Relaxed point defects in Ba5Hf3C2O10 (Pmma)

Each is one defect in a periodic cell, named by the atoms that it adds and removes. Nearby atoms may have rearranged, and its site needn't be the most stable one. Unless it was free, the lattice is the bulk crystal's, which may come from another functional.

One Ba vacancy (Ba29C12Hf18O60, charge -2), loosely relaxed in r2SCAN:
119
Lattice="8.3593 -4.1807 0 -8.3593 -8.3614 0 0 0 -19.4297" pbc="T T T"
O 2.088 -10.447 -19.413
Hf -6.269 -8.362 -19.419
Hf 2.09 -8.359 -19.41
O 2.089 -6.272 -19.424
Hf 2.09 -4.185 -19.41
O 2.09 -2.097 -19.415
O -6.27 -8.363 -17.369
O -2.065 -8.372 -17.383
O -2.091 -4.182 -17.375
O 6.244 -4.171 -17.383
Ba 0.005 -10.451 -17.341
O 2.085 -8.333 -17.321
Ba -4.182 -6.269 -17.341
Ba 0.011 -6.27 -17.338
Ba 4.167 -6.273 -17.34
O 2.094 -4.21 -17.321
Ba 0.001 -2.093 -17.338
Ba 4.173 -2.093 -17.342
O -2.09 -10.452 -15.293
O 2.091 -10.44 -15.281
O -4.175 -8.363 -15.327
O 4.169 -8.354 -15.251
O -2.087 -6.271 -15.329
O 6.263 -6.272 -15.33
O 0.011 -4.191 -15.252
O 8.354 -4.179 -15.325
O 2.089 -2.103 -15.278
Hf -6.27 -8.362 -15.229
Hf -2.086 -8.365 -15.249
O 0.009 -8.356 -15.242
Hf 2.088 -8.369 -15.165
O 2.09 -6.272 -15.167
Hf -2.089 -4.181 -15.23
Hf 2.091 -4.175 -15.166
O 4.17 -4.187 -15.242
Hf 6.265 -4.178 -15.248
Ba -0.117 -6.269 -13.252
Ba 4.297 -6.276 -13.251
Ba -0.053 -10.532 -13.228
Ba -4.129 -10.37 -13.227
O -6.269 -8.36 -13.248
O -2.137 -8.327 -13.246
Ba -4.14 -6.338 -13.232
O -2.089 -4.181 -13.238
O 6.314 -4.216 -13.244
Ba -0.041 -2.023 -13.234
O 2.087 -8.423 -13.084
O 2.092 -4.121 -13.084
Ba 2.07 -8.477 -10.388
Ba 2.109 -4.064 -10.387
C -0.182 -10.256 -10.316
C 0.121 -6.259 -10.323
C 4.062 -6.285 -10.324
C -4.051 -6.113 -10.318
C 4.349 -2.28 -10.316
C -0.111 -2.246 -10.318
C -0.111 -10.298 -9.065
Ba -2.261 -8.346 -9.079
C -0.077 -6.308 -9.086
C -4.161 -6.157 -9.069
C 4.255 -6.233 -9.087
Ba 6.44 -4.196 -9.078
C -0.033 -2.208 -9.068
C 4.295 -2.245 -9.064
Ba -2.092 -4.183 -9.009
O -2.146 -8.354 -6.341
O -2.092 -4.184 -6.335
O 6.324 -4.19 -6.34
Ba 0.111 -10.454 -6.164
O 2.096 -8.347 -6.179
Ba -4.299 -6.282 -6.154
Ba 0.091 -6.278 -6.154
Ba 4.088 -6.269 -6.155
O 2.085 -4.197 -6.18
Ba 0.119 -2.081 -6.154
Ba 4.069 -2.092 -6.165
O -6.269 -8.364 -6.146
Hf -2.098 -8.363 -4.256
Hf 6.278 -4.182 -4.256
O -2.09 -10.453 -4.24
Hf -6.27 -8.363 -4.151
O -0.011 -8.36 -4.195
Hf 2.09 -8.36 -4.167
O -2.087 -6.271 -4.227
O -4.172 -4.182 -4.167
Hf -2.09 -4.182 -4.25
O -0.008 -4.184 -4.169
Hf 2.089 -4.184 -4.168
O 4.19 -4.185 -4.195
O -2.093 -2.093 -4.23
O 2.092 -10.448 -4.101
O -4.173 -8.362 -4.145
O 2.09 -6.272 -4.104
O 8.352 -4.182 -4.145
O 2.09 -2.097 -4.099
Ba -0.012 -10.448 -2.085
O -6.269 -8.361 -2.051
O -2.078 -8.364 -2.117
O 2.086 -8.36 -2.055
Ba -4.167 -6.27 -2.076
Ba -0.01 -6.276 -2.08
Ba 4.188 -6.269 -2.079
O -2.09 -4.182 -2.111
O 2.092 -4.186 -2.056
O 6.257 -4.181 -2.116
Ba -0.013 -2.093 -2.079
Ba 4.192 -2.096 -2.083
O -2.09 -10.453 -0.044
O -4.174 -8.364 -0.014
Hf -2.088 -8.363 -0.013
O 0.003 -8.362 -0.011
O -2.089 -6.272 -0.035
O -4.179 -4.179 -0.007
Hf -2.09 -4.182 -0.004
O -0.001 -4.184 -0.007
O 4.177 -4.183 -0.012
Hf 6.267 -4.182 -0.013
O 8.354 -4.18 -0.015
O -2.09 -2.091 -0.035

One Hf vacancy (Ba30C12Hf17O60, charge -2, atomic moments summing to 1.7 μB), loosely relaxed in r2SCAN:
119
Lattice="8.3593 -4.1807 0 -8.3593 -8.3614 0 0 0 -19.4297" pbc="T T T"
Hf 2.081 -8.369 -19.41
Hf -2.091 -4.181 -19.42
Hf 2.096 -4.173 -19.41
O -6.271 -8.362 -17.505
O -2.124 -8.347 -17.397
Ba 4.158 -6.305 -17.366
Ba 0.018 -6.238 -17.367
O -2.093 -4.182 -17.403
O 6.303 -4.194 -17.397
O 2.059 -8.354 -17.338
O 2.119 -4.188 -17.337
Ba 0.199 -10.598 -17.226
Ba -4.385 -10.308 -17.226
Ba -4.318 -6.368 -17.214
Ba 0.135 -1.993 -17.22
O -2.091 -10.452 -15.394
Hf -1.988 -8.389 -15.351
O -2.039 -6.269 -15.375
O 6.215 -6.275 -15.379
Hf 6.164 -4.155 -15.35
O 4.182 -8.338 -15.288
O 2.09 -6.272 -15.255
Hf -2.093 -4.183 -15.275
O -0.006 -4.207 -15.293
O 2.092 -10.31 -15.194
Hf 2.109 -8.344 -15.169
Hf 2.066 -4.2 -15.17
O 2.076 -2.233 -15.19
O -4.012 -8.31 -15.092
O 0.021 -8.325 -15.145
O 4.154 -4.214 -15.146
O 8.187 -4.238 -15.086
Ba 0.255 -10.731 -13.328
Ba -4.444 -10.174 -13.327
O -2.363 -8.314 -13.306
Ba -4.272 -6.346 -13.343
Ba 4.304 -6.331 -13.327
Ba -0.128 -6.209 -13.323
O -2.083 -4.172 -13.272
O 6.535 -4.232 -13.305
Ba 0.067 -2.034 -13.344
O 2.176 -8.259 -13.049
O 1.996 -4.282 -13.049
O -6.247 -8.332 -12.312
Ba 2.099 -8.362 -10.507
Ba 2.075 -4.182 -10.507
C -0.026 -10.324 -10.327
C 0.039 -6.295 -10.339
C -4.139 -6.159 -10.313
C 4.141 -6.248 -10.339
C -0.028 -2.192 -10.317
C 4.204 -2.218 -10.329
Ba -6.269 -8.358 -9.916
C -0.061 -10.455 -9.08
C -4.121 -10.447 -9.082
C -4.123 -6.277 -9.064
C -0.049 -6.268 -9.089
C 4.228 -6.275 -9.089
C -0.054 -2.081 -9.068
Ba -2.084 -8.356 -8.98
Ba -2.084 -4.18 -8.993
Ba 6.268 -4.185 -8.983
O -2.072 -8.362 -6.381
O -2.091 -4.18 -6.374
O 6.25 -4.183 -6.382
O -6.27 -8.362 -6.245
O 2.091 -8.35 -6.195
O 2.089 -4.191 -6.195
Ba 0.094 -10.437 -6.131
Ba -4.272 -6.258 -6.121
Ba 0.104 -6.266 -6.135
Ba 4.073 -6.276 -6.128
Ba 0.091 -2.104 -6.124
Ba 4.084 -2.105 -6.129
O -2.09 -10.452 -4.276
O -2.089 -6.271 -4.273
O -2.09 -2.091 -4.272
O 2.088 -10.45 -4.154
Hf -6.27 -8.361 -4.198
O -4.171 -8.362 -4.226
Hf -2.091 -8.361 -4.247
O -0.007 -8.358 -4.198
Hf 2.089 -8.36 -4.169
O -4.172 -4.178 -4.194
Hf -2.09 -4.18 -4.235
O -0.009 -4.185 -4.195
Hf 2.09 -4.182 -4.169
O 4.185 -4.183 -4.197
Hf 6.268 -4.182 -4.247
O 8.349 -4.181 -4.224
O 2.089 -2.092 -4.154
O 2.088 -6.271 -4.132
O -2.083 -8.361 -2.157
O 6.259 -4.181 -2.157
Ba -4.176 -10.451 -2.067
Ba -0.006 -10.451 -2.065
O -6.269 -8.361 -2.143
O 2.087 -8.354 -2.078
Ba -4.167 -6.267 -2.054
Ba -0.004 -6.268 -2.053
Ba 4.182 -6.275 -2.056
O -2.091 -4.181 -2.147
O 2.092 -4.189 -2.078
Ba -0.015 -2.096 -2.051
O -2.092 -10.452 -0.103
O 2.087 -10.44 -0.055
O -4.168 -8.362 -0.078
O -2.073 -6.275 -0.086
O 6.249 -6.267 -0.085
O 8.345 -4.179 -0.082
O 2.093 -2.102 -0.058
Hf -6.271 -8.362 -0.036
Hf -2.09 -8.377 -0.024
O -0.005 -8.357 -0.028
O 4.173 -8.357 -0.02
O 2.089 -6.271 -0.013
O 0.004 -4.186 -0.018
O 4.183 -4.186 -0.028
Hf 6.268 -4.166 -0.023

One Hf vacancy (Ba30C12Hf17O60, charge -4), relaxed in r2SCAN:
119
Lattice="8.3593 -4.1807 0 -8.3593 -8.3614 0 0 0 -19.4297" pbc="T T T"
O -2.089 -10.452 -19.409
Hf -6.269 -8.362 -19.387
O -4.159 -8.364 -19.372
O 0.012 -8.349 -19.41
O 4.183 -8.347 -19.392
O -2.075 -6.275 -19.426
O 2.089 -6.271 -19.375
O 6.256 -6.267 -19.426
O -0.003 -4.196 -19.391
O 4.168 -4.193 -19.409
O 8.339 -4.178 -19.372
O 2.094 -10.439 -19.317
O 2.085 -2.103 -19.316
Ba -0.001 -10.452 -17.396
O -2.054 -8.365 -17.366
Ba -4.161 -6.271 -17.405
Ba -0.002 -6.271 -17.405
Ba 4.182 -6.271 -17.407
O -2.09 -4.181 -17.368
O 6.233 -4.177 -17.366
Ba -0.019 -2.09 -17.404
Ba 4.181 -2.09 -17.397
O -6.269 -8.361 -17.264
O 2.087 -8.333 -17.283
O 2.092 -4.209 -17.283
O -2.09 -10.452 -15.296
O -4.176 -8.363 -15.268
Hf -2.085 -8.368 -15.275
O -2.09 -6.273 -15.312
O 6.268 -6.27 -15.312
Hf -2.09 -4.181 -15.272
Hf 6.265 -4.174 -15.275
O 8.355 -4.179 -15.268
O 2.092 -10.44 -15.178
Hf -6.27 -8.361 -15.197
O 0.013 -8.363 -15.218
Hf 2.093 -8.364 -15.208
O 4.173 -8.36 -15.235
O 0.007 -4.182 -15.235
Hf 2.087 -4.178 -15.208
O 4.167 -4.179 -15.218
O 2.088 -2.102 -15.178
O 2.09 -6.271 -15.135
Ba -0.066 -10.51 -13.278
Ba -4.114 -10.395 -13.277
Ba -4.12 -6.323 -13.275
Ba -0.112 -6.27 -13.323
Ba 4.291 -6.273 -13.321
Ba -0.061 -2.039 -13.276
O -6.269 -8.361 -13.156
O -2.103 -8.348 -13.244
O -2.09 -4.181 -13.246
O 6.282 -4.194 -13.244
O 2.1 -8.375 -13.052
O 2.079 -4.165 -13.052
Ba 2.101 -8.392 -10.477
Ba 2.08 -4.151 -10.477
C 0.077 -6.28 -10.366
C 4.102 -6.264 -10.366
C 0.015 -10.4 -10.313
C -4.193 -6.231 -10.305
C 0.013 -2.132 -10.306
C 4.165 -2.142 -10.313
Ba -6.269 -8.362 -9.498
C -4.103 -10.461 -9.063
C -0.076 -10.442 -9.063
C -4.083 -6.253 -9.057
C -0.052 -6.26 -9.12
C 4.232 -6.284 -9.12
C -0.097 -2.109 -9.057
Ba -2.063 -8.365 -8.909
Ba -2.09 -4.181 -8.868
Ba 6.242 -4.178 -8.909
O -6.27 -8.362 -7.098
O -1.992 -8.325 -6.399
O -2.089 -4.183 -6.359
O 6.173 -4.216 -6.399
O 2.11 -8.253 -6.225
O 2.071 -4.29 -6.224
Ba 0.119 -6.277 -6.125
Ba 4.062 -6.267 -6.127
Ba 0.262 -10.632 -6.035
Ba -4.441 -10.271 -6.037
Ba -4.39 -6.429 -6.03
Ba 0.211 -1.934 -6.029
O -2.09 -10.452 -4.267
Hf -2.042 -8.376 -4.29
O -4.011 -8.349 -4.267
Hf -2.089 -4.181 -4.263
Hf 6.223 -4.167 -4.29
O 8.193 -4.193 -4.266
O 2.104 -10.327 -4.176
Hf 2.109 -8.353 -4.202
O 0.041 -8.327 -4.158
O -2.042 -6.263 -4.241
O 6.222 -6.28 -4.24
O -4.152 -4.162 -4.179
O -0.026 -4.201 -4.179
Hf 2.071 -4.19 -4.201
O 4.14 -4.216 -4.158
O 2.078 -2.216 -4.177
O 2.091 -6.272 -4.046
Ba 0.149 -10.622 -2.272
Ba -4.327 -10.281 -2.27
Ba -4.311 -6.447 -2.266
Ba 0.132 -1.916 -2.267
O -2.072 -8.359 -2.12
Ba -0.016 -6.277 -2.118
Ba 4.197 -6.266 -2.116
O -2.09 -4.182 -2.119
O 6.253 -4.183 -2.12
O 2.119 -8.368 -2.036
O 2.061 -4.174 -2.036
O -6.269 -8.361 -1.897
Hf -2.076 -8.38 -0.072
Hf -2.09 -4.181 -0.076
Hf 6.255 -4.163 -0.072
Hf 2.098 -8.37 -0.016
Hf 2.083 -4.172 -0.016

One Hf vacancy (Ba30C12Hf17O60, charge -3, atomic moments summing to 0.9 μB), relaxed in r2SCAN:
119
Lattice="8.3593 -4.1807 0 -8.3593 -8.3614 0 0 0 -19.4297" pbc="T T T"
O 2.095 -10.445 -19.358
Hf -6.269 -8.364 -19.387
O -4.161 -8.365 -19.389
O 0.014 -8.355 -19.421
O 4.182 -8.352 -19.403
O 2.09 -6.272 -19.378
O -0.003 -4.192 -19.403
O 4.167 -4.19 -19.42
O 8.341 -4.179 -19.389
O 2.086 -2.103 -19.346
Ba -4.177 -10.45 -17.385
Ba -0.002 -10.455 -17.387
O -2.054 -8.367 -17.375
Ba -4.159 -6.273 -17.392
Ba -0.004 -6.271 -17.393
Ba 4.183 -6.273 -17.392
O -2.09 -4.181 -17.376
O 6.235 -4.176 -17.375
Ba -0.02 -2.09 -17.392
O -6.269 -8.362 -17.282
O 2.088 -8.344 -17.297
O 2.092 -4.203 -17.295
O -2.089 -10.452 -15.305
O -4.176 -8.363 -15.28
Hf -2.086 -8.369 -15.277
O -2.089 -6.273 -15.319
O 6.269 -6.27 -15.318
Hf -2.09 -4.181 -15.271
Hf 6.265 -4.175 -15.277
O 8.356 -4.179 -15.279
O 2.092 -10.442 -15.198
Hf -6.269 -8.362 -15.197
O 0.012 -8.362 -15.231
Hf 2.093 -8.367 -15.203
O 4.172 -8.36 -15.246
O 2.09 -6.272 -15.154
O 0.007 -4.184 -15.245
Hf 2.087 -4.177 -15.203
O 4.168 -4.181 -15.231
O 2.087 -2.102 -15.199
Ba -0.068 -10.507 -13.276
Ba -4.112 -10.397 -13.279
O -2.103 -8.351 -13.252
Ba -4.118 -6.324 -13.276
Ba -0.114 -6.271 -13.315
Ba 4.294 -6.273 -13.316
O -2.091 -4.182 -13.254
O 6.283 -4.192 -13.252
Ba -0.062 -2.04 -13.275
O -6.27 -8.364 -13.165
O 2.099 -8.375 -13.064
O 2.082 -4.168 -13.064
Ba 2.1 -8.393 -10.481
Ba 2.078 -4.149 -10.483
C 0.081 -6.28 -10.358
C 4.099 -6.262 -10.358
C 0.007 -10.395 -10.31
C -4.187 -6.229 -10.301
C 0.006 -2.135 -10.304
C 4.174 -2.148 -10.314
Ba -6.271 -8.363 -9.497
C -4.103 -10.452 -9.064
C -0.073 -10.453 -9.06
C -4.082 -6.258 -9.052
C -0.046 -6.253 -9.112
C 4.225 -6.288 -9.112
C -0.101 -2.105 -9.055
Ba -2.053 -8.363 -8.921
Ba -2.091 -4.181 -8.88
Ba 6.235 -4.179 -8.922
O -6.268 -8.373 -7.076
O -1.975 -8.326 -6.39
O -2.089 -4.181 -6.353
O 6.155 -4.215 -6.391
O 2.111 -8.291 -6.207
O 2.069 -4.238 -6.201
Ba 0.105 -6.273 -6.127
Ba 4.074 -6.268 -6.126
Ba 0.25 -10.617 -6.047
Ba -4.426 -10.28 -6.047
Ba -4.38 -6.419 -6.035
Ba 0.201 -1.934 -6.038
O -2.087 -10.45 -4.259
O -4.012 -8.361 -4.263
Hf -2.031 -8.37 -4.281
Hf -2.089 -4.18 -4.255
Hf 6.211 -4.169 -4.283
O 8.192 -4.182 -4.263
O 2.116 -10.332 -4.181
Hf 2.114 -8.349 -4.166
O 4.206 -8.331 -4.169
O -2.051 -6.265 -4.24
O 6.23 -6.275 -4.24
O -0.026 -4.204 -4.167
Hf 2.067 -4.192 -4.16
O 2.067 -2.202 -4.176
O 0.048 -8.331 -4.144
O 2.089 -6.267 -4.116
O 4.131 -4.207 -4.142
Ba 0.118 -10.606 -2.236
Ba -4.289 -10.301 -2.232
Ba -4.28 -6.426 -2.226
Ba 0.094 -1.937 -2.221
O -2.076 -8.355 -2.121
Ba -0.026 -6.276 -2.084
Ba 4.206 -6.268 -2.086
O -2.09 -4.181 -2.119
O 6.256 -4.186 -2.121
O 2.122 -8.345 -2.042
O 2.058 -4.194 -2.039
O -6.269 -8.374 -1.918
Hf -2.072 -8.38 -0.061
Hf -2.09 -4.182 -0.065
Hf 6.253 -4.163 -0.06
O -2.09 -10.452 -0.006
Hf 2.098 -8.366 -0.006
O -2.078 -6.276 -0.015
O 6.258 -6.267 -0.015
Hf 2.082 -4.177 -0.003

One C vacancy (Ba30C11Hf18O60, charge +2), loosely relaxed in r2SCAN:
119
Lattice="8.3593 -4.1807 0 -8.3593 -8.3614 0 0 0 -19.4297" pbc="T T T"
O 2.088 -10.452 -19.391
Hf -6.269 -8.361 -19.406
O -4.181 -8.362 -19.423
O -0.002 -8.363 -19.423
Hf 2.088 -8.362 -19.407
O 4.178 -8.361 -19.425
O 2.089 -6.272 -19.388
O -0.001 -4.18 -19.424
Hf 2.089 -4.181 -19.404
O 4.179 -4.181 -19.422
O 8.358 -4.18 -19.425
O 2.087 -2.09 -19.387
Ba 0.005 -10.452 -17.356
O -2.097 -8.36 -17.373
Ba -4.189 -6.273 -17.36
Ba 0.006 -6.27 -17.36
Ba 4.169 -6.27 -17.354
O -2.095 -4.181 -17.377
O 6.266 -4.182 -17.373
Ba 0.009 -2.091 -17.355
Ba 4.169 -2.089 -17.357
O -6.268 -8.359 -17.298
O 2.093 -8.363 -17.301
O 2.091 -4.18 -17.297
O -2.073 -10.451 -15.324
Hf -2.089 -8.361 -15.266
O 0.008 -8.366 -15.252
O -2.09 -6.275 -15.309
O 6.268 -6.266 -15.308
Hf -2.092 -4.18 -15.267
O 0.005 -4.182 -15.255
Hf 6.27 -4.18 -15.267
O 0.006 -12.533 -15.245
O 2.087 -10.451 -15.17
Hf -6.273 -8.36 -15.184
O -4.186 -8.363 -15.231
Hf 2.086 -8.361 -15.188
O 4.171 -8.363 -15.244
O 2.092 -6.273 -15.166
Hf 2.089 -4.18 -15.174
O 4.175 -4.175 -15.242
O 2.088 -2.087 -15.165
Ba -0.114 -10.452 -13.309
Ba -4.077 -10.448 -13.299
Ba -4.075 -6.266 -13.294
Ba -0.108 -6.265 -13.3
Ba 4.282 -6.272 -13.298
O -2.092 -4.181 -13.251
Ba -0.109 -2.101 -13.303
O -2.06 -8.404 -13.24
O 6.285 -4.137 -13.238
O 2.077 -8.385 -13.066
O -6.294 -8.334 -13.062
O 2.087 -4.181 -13.068
Ba -6.277 -8.373 -10.482
Ba 2.075 -8.357 -10.493
Ba 2.091 -4.177 -10.445
C -4.235 -10.406 -10.338
C -4.28 -6.265 -10.322
C 0.049 -6.29 -10.336
C 4.09 -6.324 -10.325
C 0.046 -2.076 -10.334
C 0.01 -10.453 -9.708
C -4.076 -10.457 -9.096
C -4.117 -6.323 -9.081
C -0.043 -6.282 -9.085
C 4.275 -6.213 -9.092
C -0.047 -2.073 -9.083
Ba -2.09 -4.186 -8.974
Ba -2.074 -8.352 -8.936
Ba 6.288 -4.181 -8.925
O -2.066 -8.39 -6.357
O -2.089 -4.179 -6.351
O 6.283 -4.158 -6.353
O 2.073 -8.404 -6.179
O -6.302 -8.318 -6.177
O 2.089 -4.181 -6.166
Ba 0.112 -10.45 -6.111
Ba -4.283 -6.275 -6.121
Ba 0.105 -6.261 -6.12
Ba 4.075 -6.268 -6.123
Ba 0.107 -2.099 -6.115
Ba 4.073 -2.097 -6.126
O -2.09 -6.275 -4.254
O 6.263 -6.269 -4.254
O -2.09 -10.453 -4.249
Hf -6.273 -8.362 -4.151
O -4.176 -8.359 -4.189
Hf -2.088 -8.363 -4.235
O -0.009 -8.369 -4.171
Hf 2.087 -8.362 -4.151
O -4.177 -4.186 -4.176
Hf -2.091 -4.181 -4.245
O -0.008 -4.182 -4.161
O 4.186 -4.18 -4.174
Hf 6.271 -4.181 -4.231
O 8.348 -4.175 -4.166
O 2.071 -10.453 -4.095
O 2.088 -6.276 -4.111
Hf 2.089 -4.181 -4.15
O 2.088 -2.087 -4.109
Ba -4.173 -10.45 -2.059
Ba -0.008 -10.452 -2.061
O -2.095 -8.364 -2.12
Ba -4.171 -6.272 -2.06
Ba -0.011 -6.271 -2.061
Ba 4.188 -6.272 -2.063
O -2.094 -4.181 -2.121
O 6.263 -4.179 -2.118
Ba -0.009 -2.092 -2.061
O -6.264 -8.362 -2.045
O 2.091 -8.361 -2.045
O 2.092 -4.181 -2.04
O -2.091 -10.452 -0.027
Hf -2.092 -8.362 -0.012
O -2.09 -6.272 -0.032
O 6.268 -6.271 -0.031
Hf -2.092 -4.181 -0.014
Hf 6.268 -4.18 -0.011

One C vacancy (Ba30C11Hf18O60, charge -2), loosely relaxed in r2SCAN:
119
Lattice="8.3593 -4.1807 0 -8.3593 -8.3614 0 0 0 -19.4297" pbc="T T T"
Hf -6.27 -8.361 -19.415
O 0 -8.36 -19.423
Hf 2.09 -8.363 -19.417
O -6.27 -6.271 -19.396
O 2.089 -6.27 -19.406
O 0 -4.181 -19.423
Hf 2.09 -4.181 -19.414
O 4.177 -4.18 -19.426
O 2.087 -2.092 -19.402
O -0.001 -0.002 -19.425
O -2.111 -8.366 -17.372
Ba 0.002 -6.275 -17.351
O -2.1 -4.182 -17.372
O 6.256 -4.176 -17.371
Ba -0.001 -10.451 -17.338
O -6.273 -8.375 -17.321
O 2.088 -8.346 -17.323
Ba -4.201 -6.273 -17.347
Ba 4.163 -6.274 -17.349
O 2.084 -4.183 -17.309
Ba -0.001 -2.087 -17.348
Ba 4.16 -2.088 -17.348
O -2.111 -10.451 -15.301
O 2.075 -10.452 -15.252
O -0.015 -8.36 -15.276
O -2.106 -6.272 -15.312
O 6.252 -6.27 -15.314
O 8.344 -4.18 -15.269
O -4.205 -8.363 -15.235
Hf -2.104 -8.365 -15.248
Hf 2.062 -8.375 -15.168
O 4.154 -8.361 -15.245
Hf -6.299 -8.347 -15.166
O 2.071 -6.273 -15.186
Hf -2.105 -4.183 -15.249
O -0.006 -4.182 -15.249
Hf 2.078 -4.181 -15.171
O 4.157 -4.179 -15.248
Hf 6.253 -4.174 -15.244
O 2.069 -2.088 -15.186
Ba -4.121 -10.425 -13.258
Ba -4.129 -6.266 -13.26
Ba -0.104 -6.288 -13.271
Ba 4.242 -6.297 -13.253
Ba -0.103 -2.079 -13.273
Ba -0.131 -10.451 -13.161
O -2.086 -8.362 -13.237
O -2.105 -4.174 -13.243
O 6.262 -4.184 -13.234
O 2.017 -8.428 -13.111
O -6.338 -8.298 -13.107
O 2.086 -4.177 -13.083
Ba 2.123 -4.191 -10.405
C -4.184 -6.273 -10.34
C 4.104 -6.286 -10.336
C 0.022 -6.209 -10.337
C 0.033 -2.153 -10.338
C 4.087 -2.074 -10.334
Ba 1.942 -8.493 -10.17
Ba -6.404 -8.23 -10.188
C 0.037 -10.453 -9.424
C -4.19 -10.442 -9.08
Ba -1.982 -8.481 -9.112
C -4.101 -6.278 -9.086
C 4.223 -6.275 -9.084
C -0.044 -6.206 -9.085
Ba 6.384 -4.066 -9.086
C -0.036 -2.148 -9.085
Ba -2.128 -4.167 -9.028
Ba 0.2 -10.447 -6.444
O -2.067 -8.369 -6.322
O -2.08 -4.186 -6.338
O 6.3 -4.167 -6.32
O -6.246 -8.376 -6.194
O 2.115 -8.347 -6.2
Ba -4.214 -6.297 -6.153
Ba 0.104 -6.27 -6.15
Ba 4.114 -6.251 -6.156
O 2.098 -4.183 -6.178
Ba 4.117 -2.091 -6.151
Ba 0.107 -2.086 -6.149
Hf -2.056 -8.381 -4.268
Hf 6.303 -4.164 -4.267
O -2.094 -10.453 -4.185
Hf -6.258 -8.351 -4.184
O -4.154 -8.362 -4.174
Hf 2.1 -8.373 -4.19
O 0.015 -8.347 -4.164
O -2.073 -6.271 -4.223
O -4.157 -4.176 -4.173
Hf -2.078 -4.179 -4.249
O 0.006 -4.181 -4.169
Hf 2.109 -4.18 -4.172
O 4.203 -4.186 -4.17
O -2.071 -2.091 -4.226
O 0.015 -0.017 -4.159
O -6.229 -6.271 -4.12
O 2.109 -6.272 -4.11
O 2.111 -2.09 -4.11
Ba -0.001 -10.451 -2.102
Ba -4.158 -10.448 -2.089
O -6.263 -8.357 -2.055
O -2.077 -8.355 -2.106
O 2.096 -8.366 -2.057
Ba -4.157 -6.277 -2.087
Ba -0.002 -6.278 -2.082
Ba 4.199 -6.268 -2.087
O -2.082 -4.179 -2.111
O 6.279 -4.189 -2.104
Ba -0.003 -2.085 -2.08
O 2.093 -4.18 -2.049
O -2.09 -10.452 -0.025
O -4.18 -8.362 -0.003
Hf -2.089 -8.363 -0.018
O -2.087 -6.27 -0.02
O -4.179 -4.182 -0.001
Hf -2.09 -4.181 -0.013
Hf 6.268 -4.18 -0.016
O -2.089 -2.092 -0.018

One C vacancy (Ba30C11Hf18O60, charge +1, atomic moments summing to 0.5 μB), loosely relaxed in r2SCAN:
119
Lattice="8.3593 -4.1807 0 -8.3593 -8.3614 0 0 0 -19.4297" pbc="T T T"
O 2.088 -10.452 -19.387
Hf -6.269 -8.362 -19.406
O -4.181 -8.361 -19.423
O -0.002 -8.362 -19.424
Hf 2.089 -8.361 -19.406
O 4.178 -8.362 -19.424
O 2.088 -6.271 -19.387
O -0.001 -4.181 -19.424
Hf 2.09 -4.181 -19.403
O 4.18 -4.181 -19.422
O 2.089 -2.09 -19.386
O 0 0.001 -19.424
Ba 0.003 -10.451 -17.36
O -2.096 -8.361 -17.375
Ba -4.187 -6.27 -17.366
Ba 0.004 -6.268 -17.365
Ba 4.172 -6.27 -17.366
O -2.095 -4.181 -17.377
O 6.27 -4.181 -17.375
Ba 0.007 -2.093 -17.362
Ba 4.172 -2.092 -17.366
O -6.266 -8.362 -17.296
O 2.09 -8.36 -17.299
O 2.092 -4.181 -17.298
O -2.075 -10.451 -15.321
Hf -2.09 -8.362 -15.267
O -2.09 -6.274 -15.313
O 6.269 -6.268 -15.313
Hf -2.092 -4.181 -15.27
O 0.007 -4.182 -15.253
Hf 6.27 -4.18 -15.27
O 0.008 -12.532 -15.246
O 2.084 -10.452 -15.172
Hf -6.273 -8.359 -15.193
O -4.188 -8.363 -15.231
O 0.008 -8.369 -15.249
Hf 2.086 -8.363 -15.197
O 4.168 -8.361 -15.243
O 2.091 -6.274 -15.165
Hf 2.088 -4.18 -15.187
O 4.174 -4.177 -15.246
O 2.087 -2.086 -15.164
Ba -4.071 -10.458 -13.318
Ba -0.116 -10.454 -13.33
Ba -4.073 -6.262 -13.311
Ba -0.108 -6.267 -13.311
Ba 4.285 -6.268 -13.311
O -2.094 -4.18 -13.254
Ba -0.109 -2.097 -13.311
O -2.066 -8.391 -13.242
O 6.284 -4.153 -13.244
O 2.067 -8.39 -13.055
O -6.296 -8.33 -13.051
O 2.09 -4.181 -13.065
Ba -6.245 -8.397 -10.499
Ba 2.103 -8.332 -10.508
Ba 2.077 -4.18 -10.474
C -4.233 -10.419 -10.338
C -4.292 -6.257 -10.322
C 0.045 -6.304 -10.337
C 4.087 -6.321 -10.326
C 0.05 -2.061 -10.335
C 0.004 -10.453 -9.71
C -4.067 -10.465 -9.098
C -4.123 -6.308 -9.082
C -0.049 -6.298 -9.085
C 4.273 -6.217 -9.093
C -0.044 -2.059 -9.084
Ba -2.109 -8.33 -8.92
Ba -2.078 -4.181 -8.944
Ba 6.26 -4.207 -8.911
O -2.064 -8.393 -6.369
O -2.093 -4.181 -6.354
O 6.292 -4.153 -6.364
O 2.074 -8.389 -6.174
O -6.296 -8.332 -6.175
O 2.091 -4.181 -6.163
Ba 0.114 -10.45 -6.088
Ba -4.29 -6.266 -6.101
Ba 0.107 -6.263 -6.109
Ba 4.072 -6.272 -6.108
Ba 0.107 -2.095 -6.107
Ba 4.072 -2.099 -6.11
O -2.089 -6.275 -4.255
O 6.265 -6.268 -4.254
O -0.01 -12.535 -4.168
O -2.087 -10.452 -4.247
Hf -6.272 -8.361 -4.15
O -4.173 -8.36 -4.188
Hf -2.088 -8.364 -4.226
O -0.01 -8.37 -4.172
O -4.176 -4.185 -4.172
Hf -2.09 -4.181 -4.232
O -0.009 -4.181 -4.164
O 4.19 -4.181 -4.175
Hf 6.271 -4.179 -4.222
O 2.073 -10.452 -4.097
Hf 2.087 -8.362 -4.147
O 2.088 -6.275 -4.105
Hf 2.089 -4.18 -4.147
O 2.088 -2.087 -4.104
Ba -4.174 -10.453 -2.052
Ba -0.006 -10.453 -2.058
O -2.096 -8.361 -2.122
Ba -4.174 -6.27 -2.052
Ba -0.009 -6.269 -2.054
Ba 4.186 -6.271 -2.052
O -2.094 -4.181 -2.12
O 6.267 -4.182 -2.119
Ba -0.007 -2.093 -2.054
O -6.265 -8.361 -2.043
O 2.088 -8.361 -2.042
O 2.093 -4.18 -2.04
O -2.09 -10.452 -0.03
Hf -2.092 -8.361 -0.012
O -2.091 -6.271 -0.031
Hf -2.092 -4.181 -0.015
Hf 6.268 -4.182 -0.012
O -2.089 -2.091 -0.031
